Relaxed structures: SrMg2P2

In SrMg2P2, every Mg atom was replaced by Be or Ca. Each began in the structure of SrMg2P2, and the atoms and the lattice relaxed within its symmetry.

SrMg2P2 (P-3m1), relaxed in MS2 (GPAW):
{"group": "P-3m1", "cell": {"a": 4.291, "c": 7.238}, "sites": [["Mg", "2d", "1/3", "2/3", 0.3708], ["P", "2d", "1/3", "2/3", 0.7342], ["Sr", "1a", 0, 0, 0]]}

SrMg2P2 (P-3m1), relaxed in AM05 (SIESTA):
{"group": "P-3m1", "cell": {"a": 4.309, "c": 7.2}, "sites": [["Mg", "2d", "1/3", "2/3", 0.3701], ["P", "2d", "1/3", "2/3", 0.739], ["Sr", "1a", 0, 0, 0]]}

SrBe2P2 (P-3m1), relaxed in PBEsol (our DFT code):
{"group": "P-3m1", "cell": {"a": 3.777, "c": 6.85}, "sites": [["Be", "2d", "1/3", "2/3", 0.3804], ["P", "2d", "1/3", "2/3", 0.7058], ["Sr", "1a", 0, 0, 0]]}

SrBe2P2 (P-3m1), relaxed in MS2 (GPAW):
{"group": "P-3m1", "cell": {"a": 3.805, "c": 6.912}, "sites": [["Be", "2d", "1/3", "2/3", 0.3788], ["P", "2d", "1/3", "2/3", 0.7041], ["Sr", "1a", 0, 0, 0]]}

SrCa2P2 (P-3m1), relaxed in PBEsol (our DFT code):
{"group": "P-3m1", "cell": {"a": 4.662, "c": 7.355}, "sites": [["Ca", "2d", "1/3", "2/3", 0.3524], ["P", "2d", "1/3", "2/3", 0.7571], ["Sr", "1a", 0, 0, 0]]}

SrCa2P2 (P-3m1), relaxed in MS2 (GPAW):
{"group": "P-3m1", "cell": {"a": 4.698, "c": 7.483}, "sites": [["Ca", "2d", "1/3", "2/3", 0.3533], ["P", "2d", "1/3", "2/3", 0.755], ["Sr", "1a", 0, 0, 0]]}

SrCa2P2 (P-3m1), relaxed in AM05 (SIESTA):
{"group": "P-3m1", "cell": {"a": 4.673, "c": 7.443}, "sites": [["Ca", "2d", "1/3", "2/3", 0.3537], ["P", "2d", "1/3", "2/3", 0.7569], ["Sr", "1a", 0, 0, 0]]}
